Relaxed structures: P63/mmc GaS(0001) on P63/mmc InSe(0001)

4 cells of GaS(0001) on 3 of InSe(0001), with [2-1-10] along [1-100]; the film is strained by −2.6% and −2.6% in the plane and +1.7% along its normal. The learned potential PET-MAD placed the film on the substrate, for up to three pairs of terminations. DFT then relaxed up to 6 Å on each side of the interface, with the rest of the substrate held and the rest of the film rigid, and the same atoms of each slab alone.

The interface (24 Ga, 18 In, 24 S and 18 Se atoms), relaxed in r2SCAN+rVV10:
84
Lattice="0 6.9726 0 -6.0385 -3.4863 0 0 0 60.48" pbc="T T F"
Se -6.032 -1.156 7.214
Se -2.006 -1.156 7.214
Se -4.019 2.33 7.214
In -4.02 -2.317 8.483
In -6.033 1.17 8.483
In -2.007 1.17 8.483
In -4.026 -2.324 11.281
In -2.013 1.162 11.281
In 0 4.648 11.281
Se -2.013 -1.162 12.549
Se -4.026 2.324 12.549
Se 0 2.324 12.549
Se -4.026 -2.324 15.678
Se -2.013 1.162 15.678
Se 0 4.648 15.678
In -2.013 -1.162 16.945
In -4.026 2.324 16.945
In 0 2.324 16.945
In -2.013 -1.162 19.736
In -4.026 2.324 19.736
In 0 2.324 19.736
Se -4.026 -2.324 21.004
Se -2.013 1.162 21.004
Se 0 4.648 21.004
Se -2.013 -1.162 24.133
Se -4.026 2.324 24.133
Se 0 2.324 24.133
In -4.026 -2.323 25.394
In -2.013 1.161 25.394
In 0 4.649 25.395
In -4.028 -2.324 28.179
In -2.012 1.156 28.178
In -0.002 4.646 28.181
Se -4.02 2.325 29.437
Se -0.007 2.323 29.445
Se -2.015 5.803 29.446
S -4.928 -1.668 32.871
S -1.922 0.097 32.87
S -4.955 1.817 32.878
S -1.923 3.567 32.851
Ga -3.933 0.081 33.988
Ga -0.909 1.835 33.98
Ga -3.93 3.558 33.982
Ga -0.931 5.312 33.982
Ga -3.932 0.082 36.419
Ga -0.912 1.827 36.416
Ga -3.931 3.567 36.416
Ga -0.916 5.311 36.416
S -4.939 -1.661 37.534
S -1.92 0.082 37.534
S -4.939 1.825 37.534
S -1.92 3.569 37.534
S -3.932 0.084 40.733
S -0.913 1.827 40.733
S -3.932 3.571 40.733
S -0.913 5.314 40.733
Ga -4.938 -1.658 41.849
Ga -1.918 0.085 41.849
Ga -4.938 1.828 41.849
Ga -1.918 3.571 41.849
Ga -4.935 -1.66 44.285
Ga -1.916 0.083 44.285
Ga -4.935 1.826 44.285
Ga -1.916 3.57 44.285
S -3.928 0.084 45.402
S -0.909 1.827 45.402
S -3.928 3.57 45.402
S -0.909 5.313 45.402
S -4.934 -1.66 48.602
S -1.915 0.084 48.602
S -4.934 1.827 48.602
S -1.915 3.57 48.602
Ga -3.926 0.083 49.718
Ga -0.907 1.826 49.718
Ga -3.926 3.569 49.718
Ga -0.907 5.312 49.718
Ga -3.935 0.082 52.158
Ga -0.916 1.825 52.158
Ga -3.935 3.569 52.158
Ga -0.916 5.312 52.158
S -4.941 -1.66 53.277
S -1.922 0.083 53.277
S -4.941 1.826 53.277
S -1.922 3.569 53.277

The strained slab of P63/mmc GaS(0001) alone (24 Ga and 24 S atoms), relaxed in r2SCAN+rVV10:
48
Lattice="0 6.9726 0 -6.0385 -3.4863 0 0 0 33.6" pbc="T T F"
S -4.945 -1.662 6.59
S -1.925 0.081 6.59
S -4.945 1.824 6.59
S -1.925 3.568 6.59
Ga -3.938 0.081 7.71
Ga -0.919 1.824 7.71
Ga -3.938 3.567 7.71
Ga -0.919 5.31 7.71
Ga -3.929 0.082 10.15
Ga -0.91 1.825 10.15
Ga -3.929 3.568 10.15
Ga -0.91 5.311 10.15
S -4.936 -1.66 11.266
S -1.917 0.083 11.266
S -4.936 1.826 11.266
S -1.917 3.569 11.266
S -3.93 0.085 14.465
S -0.91 1.828 14.465
S -3.93 3.571 14.465
S -0.91 5.314 14.465
Ga -4.935 -1.658 15.581
Ga -1.916 0.085 15.581
Ga -4.935 1.828 15.581
Ga -1.916 3.572 15.581
Ga -4.933 -1.659 18.018
Ga -1.913 0.084 18.018
Ga -4.933 1.827 18.018
Ga -1.913 3.57 18.018
S -3.926 0.084 19.135
S -0.907 1.827 19.135
S -3.926 3.571 19.135
S -0.907 5.314 19.135
S -4.931 -1.659 22.335
S -1.912 0.084 22.335
S -4.931 1.827 22.335
S -1.912 3.57 22.335
Ga -3.924 0.083 23.45
Ga -0.905 1.827 23.45
Ga -3.924 3.57 23.45
Ga -0.905 5.313 23.45
Ga -3.933 0.083 25.891
Ga -0.913 1.826 25.891
Ga -3.933 3.569 25.891
Ga -0.913 5.312 25.891
S -4.939 -1.66 27.009
S -1.92 0.084 27.009
S -4.939 1.827 27.009
S -1.92 3.57 27.009
